Relaxed surfaces of HgO (Pnma)

Miller indices refer to the conventional cell with roughly a = 6.6 Å, b = 5.5 Å, c = 3.5 Å. A slab's termination, or an adsorbate's site, needn't be the most stable one. Unless it was free, the lattice is the bulk crystal's, which may come from another functional.

A (010) slab (12 Hg and 12 O atoms), relaxed in r2SCAN+D4:
24
Lattice="3.5507 0 0 0 6.6427 0 0 0 28.0198" pbc="T T F"
Hg 2.669 0.769 7.061
O 1.521 2.424 7.068
Hg 2.657 4.09 7.061
O 0.254 5.746 7.068
O 3.264 0.907 9.841
Hg 0.896 2.559 9.844
O 2.062 4.228 9.841
Hg 0.88 5.88 9.844
Hg 2.67 0.761 12.621
O 1.49 2.413 12.621
Hg 2.656 4.082 12.621
O 0.285 5.734 12.621
O 3.266 0.908 15.399
Hg 0.895 2.561 15.399
O 2.06 4.229 15.399
Hg 0.881 5.882 15.399
Hg 2.671 0.763 18.176
O 1.489 2.414 18.179
Hg 2.655 4.084 18.176
O 0.286 5.736 18.179
O 3.297 0.897 20.952
Hg 0.894 2.552 20.958
O 2.029 4.218 20.952
Hg 0.881 5.874 20.958

A (021) slab (20 Hg and 20 O atoms), relaxed in r2SCAN+D4:
40
Lattice="6.6427 0 0 0 9.0141 0 0 0 25.4257" pbc="T T F"
O 4.239 8.276 7.209
Hg 2.589 0.213 7.808
Hg 5.88 0.212 7.816
O 5.68 5.064 8.307
O 0.914 1.127 8.442
Hg 4.036 6.085 8.826
Hg 0.676 6.047 8.879
O 4.243 1.958 9.326
O 2.342 7.02 9.446
Hg 5.904 2.982 9.903
Hg 2.595 2.933 9.957
O 5.744 7.911 10.382
O 0.952 3.918 10.584
Hg 0.765 8.853 11.075
Hg 4.093 8.862 11.082
O 4.222 4.799 11.499
O 2.419 0.789 11.766
Hg 2.551 5.736 12.171
Hg 5.873 5.75 12.18
O 5.744 1.698 12.576
O 0.899 6.694 12.85
Hg 0.77 2.641 13.246
Hg 4.092 2.656 13.255
O 4.224 7.603 13.66
O 2.421 3.593 13.927
Hg 2.55 8.544 14.344
Hg 5.878 8.553 14.351
O 5.691 4.474 14.842
O 0.899 0.481 15.044
Hg 0.739 5.41 15.522
Hg 4.047 5.459 15.469
O 4.3 1.372 15.98
O 2.4 6.434 16.099
Hg 5.967 2.345 16.547
Hg 2.607 2.307 16.599
O 5.729 7.265 16.983
O 0.963 3.328 17.118
Hg 0.762 8.18 17.61
Hg 4.054 8.179 17.618
O 2.403 0.116 18.217

A (011) slab (16 Hg and 16 O atoms), relaxed in r2SCAN+D4:
32
Lattice="6.6427 0 0 0 6.5903 0 0 0 25.0896" pbc="T T F"
O 5.692 3.239 7.186
O 4.272 6.534 7.186
Hg 2.641 0.711 8.037
Hg 5.92 0.747 7.998
Hg 0.68 4.006 8.037
Hg 4.044 4.042 7.998
O 0.972 1.436 8.898
O 2.349 4.731 8.898
O 4.229 1.925 10.102
O 5.735 5.22 10.102
Hg 2.565 2.601 11.041
Hg 5.883 2.61 11.049
Hg 0.757 5.896 11.041
Hg 4.081 5.905 11.049
O 0.913 3.271 12.002
O 2.408 6.566 12.002
O 5.73 0.555 13.088
O 4.234 3.85 13.088
Hg 0.759 1.216 14.04
Hg 4.078 1.226 14.049
Hg 2.562 4.512 14.04
Hg 5.886 4.521 14.049
O 2.414 1.901 14.988
O 0.907 5.196 14.988
O 5.67 2.39 16.191
O 4.293 5.686 16.191
Hg 0.723 3.079 17.092
Hg 4.001 3.115 17.052
Hg 2.599 6.374 17.092
Hg 5.963 6.41 17.052
O 0.951 0.587 17.904
O 2.371 3.882 17.904
